Relaxed surfaces of TiNb5 (C2/m)

Miller indices refer to the conventional cell with roughly a = 9.9 Å, b = 4.7 Å, c = 5.7 Å, beta = 125.3°. A slab's termination, or an adsorbate's site, needn't be the most stable one. Unless it was free, the lattice is the bulk crystal's, which may come from another functional.

A (010) slab (25 Nb and 5 Ti atoms), relaxed in r2SCAN:
30
Lattice="5.7913 0 0 -0.0017 7.9906 0 0 0 24.0414" pbc="T T F"
Nb 2.896 0 7.482
Nb 1.882 2.635 7.471
Nb 4.733 2.751 7.52
Nb 1.057 5.24 7.52
Nb 3.907 5.355 7.471
Ti 0 0 7.564
Nb 3.881 1.317 9.688
Nb 0.982 1.366 9.691
Nb -0.001 3.995 9.71
Ti 2.895 3.995 9.693
Nb 4.807 6.625 9.691
Nb 1.908 6.674 9.688
Ti 0 0 12.021
Nb 2.896 0 12.021
Nb 1.882 2.584 12.021
Nb 4.757 2.701 12.021
Nb 1.032 5.289 12.021
Nb 3.907 5.406 12.021
Nb 0.982 1.366 14.35
Nb -0.001 3.995 14.331
Ti 2.895 3.995 14.349
Nb 4.807 6.625 14.35
Nb 3.881 1.317 14.353
Nb 1.908 6.674 14.353
Ti 0 0 16.478
Nb 4.733 2.751 16.521
Nb 1.057 5.24 16.521
Nb 2.896 0 16.56
Nb 1.882 2.635 16.57
Nb 3.907 5.355 16.57

A (20-1) slab (15 Nb and 3 Ti atoms), relaxed in r2SCAN with the first 6 atoms held:
18
Lattice="4.6307 0 0 2.3153 4.9338 0 0 0 26.5891" pbc="T T F"
Nb 2.315 1.367 12.108
Ti 4.631 3.072 12.094
Nb 2.315 4.777 12.08
Nb 4.631 1.373 14.439
Nb 2.315 3.029 14.368
Nb 4.631 4.651 14.509
Ti 2.315 1.482 7.529
Nb 4.631 3.207 7.522
Nb 2.315 4.646 7.528
Nb 4.631 1.456 9.681
Nb 4.631 4.749 9.748
Nb 2.315 3.098 9.806
Nb 2.315 1.391 16.773
Nb 4.631 2.954 16.787
Ti 2.315 4.624 16.831
Nb 4.631 4.626 18.947
Nb 4.631 1.375 19.055
Nb 2.315 2.939 19.066

A (11-2) slab (25 Nb and 5 Ti atoms), relaxed in r2SCAN:
30
Lattice="5.4509 0 0 1.5602 8.3759 0 0 0 24.2667" pbc="T T F"
Nb 3.554 4.189 7.501
Nb 1.148 5.539 7.493
Nb 2.986 1.449 7.582
Nb 0.603 2.911 7.582
Nb 4.192 6.919 7.598
Ti 1.609 8.367 7.573
Nb 2.603 6.302 9.745
Nb 1.577 0.733 9.766
Nb 4.554 2.108 9.754
Nb 2.122 3.516 9.845
Ti 5.069 4.891 9.759
Nb 5.609 7.71 9.796
Nb 0.169 0.018 12.144
Ti 3.077 1.428 12.133
Nb 0.535 2.839 12.123
Nb 1.132 5.616 12.133
Nb 4.158 6.962 12.074
Nb 3.557 4.27 12.193
Nb 5.593 7.717 14.422
Nb 1.601 0.749 14.513
Nb 4.578 2.123 14.501
Nb 2.106 3.523 14.47
Nb 5.112 4.931 14.521
Ti 2.646 6.341 14.508
Nb 3.169 1.407 16.685
Ti 0.655 2.865 16.694
Nb 3.523 4.314 16.668
Nb 1.661 8.321 16.685
Nb 1.116 5.693 16.773
Nb 4.161 7.044 16.766

A (310) slab (25 Nb and 5 Ti atoms), relaxed in r2SCAN:
30
Lattice="5.7913 0 0 -2.8965 8.0131 0 0 0 24.0858" pbc="T T F"
Nb 4.727 1.252 7.529
Nb 1.894 1.385 7.506
Nb 2.866 4.007 7.534
Nb -1.853 6.738 7.549
Nb 1.06 6.737 7.485
Ti 0.007 4.022 7.572
Nb -0.001 0.012 9.736
Ti 2.895 0.031 9.723
Nb 3.878 2.695 9.684
Nb -0.982 5.371 9.73
Nb 1.903 5.371 9.688
Nb 1.001 2.67 9.752
Nb 4.754 1.383 12.012
Nb 0.001 4.029 12.043
Ti 2.896 4.029 12.043
Nb -1.868 6.706 11.998
Nb 1.869 1.352 12.087
Nb 1.039 6.675 12.073
Nb 2.899 0.033 14.35
Nb -1 5.388 14.334
Ti 0.003 0.014 14.362
Nb 0.983 2.687 14.356
Nb 3.89 2.687 14.398
Nb 1.915 5.363 14.402
Nb 1.855 1.32 16.537
Ti -0.005 4.036 16.513
Nb 4.733 1.321 16.601
Nb 2.927 4.051 16.552
Nb -1.892 6.673 16.58
Nb 1.066 6.806 16.557
